Relaxed structures: R-3m Bi2Te2Se(0001) on R-3m Bi2Te2S(0001)

1 cell of Bi2Te2Se(0001) on 1 of Bi2Te2S(0001), with [2-1-10] along [1-210]; the film is strained by −1.1% and −1.1% in the plane and +2.3% along its normal. The learned potential PET-MAD placed the film on the substrate, for up to three pairs of terminations. DFT then relaxed up to 6 Å on each side of the interface, with the rest of the substrate held and the rest of the film rigid, and the same atoms of each slab alone.

The interface (12 Bi, 3 S, 3 Se and 12 Te atoms), relaxed in r2SCAN+rVV10:
30
Lattice="4.2592 0 0 -2.1296 3.6886 0 0 0 72" pbc="T T F"
Te 0.006 0.003 6.618
Bi 2.135 1.235 8.39
S 0.005 2.462 10.132
Bi 0 0 11.856
Te 2.13 1.23 13.634
Te 0 2.459 16.813
Bi 0 0 18.59
S 2.13 1.23 20.32
Bi 0 2.459 22.05
Te 0 0 23.827
Te 2.13 1.23 27.007
Bi 0 2.459 28.784
S 0 0.001 30.517
Bi 2.123 1.229 32.25
Te -0.003 2.463 34.022
Te 0.006 0.021 37.019
Bi 2.135 1.249 38.796
Se 0.004 2.478 40.651
Bi 0.003 0.018 42.512
Te 2.132 1.246 44.294
Te 0.003 2.476 47.542
Bi 0.003 0.017 49.325
Se 2.133 1.246 51.195
Bi 0.003 2.477 53.062
Te 0.003 0.017 54.844
Te 2.133 1.246 58.092
Bi 0.003 2.476 59.874
Se 0.003 0.021 61.734
Bi 2.131 1.254 63.603
Te 0.003 2.485 65.382

The strained slab of R-3m Bi2Te2Se(0001) alone (6 Bi, 3 Se and 6 Te atoms), relaxed in r2SCAN+rVV10:
15
Lattice="4.2592 0 0 -2.1296 3.6886 0 0 0 43.2" pbc="T T F"
Te 0.016 0.021 7.415
Bi 2.142 1.252 9.193
Se 0.007 2.48 11.062
Bi 0.003 0.018 12.915
Te 2.132 1.246 14.698
Te 0.003 2.476 17.945
Bi 0.003 0.017 19.728
Se 2.133 1.246 21.598
Bi 0.003 2.477 23.465
Te 0.003 0.017 25.247
Te 2.133 1.246 28.495
Bi 0.003 2.476 30.277
Se 0.003 0.021 32.137
Bi 2.131 1.254 34.006
Te 0.003 2.485 35.785
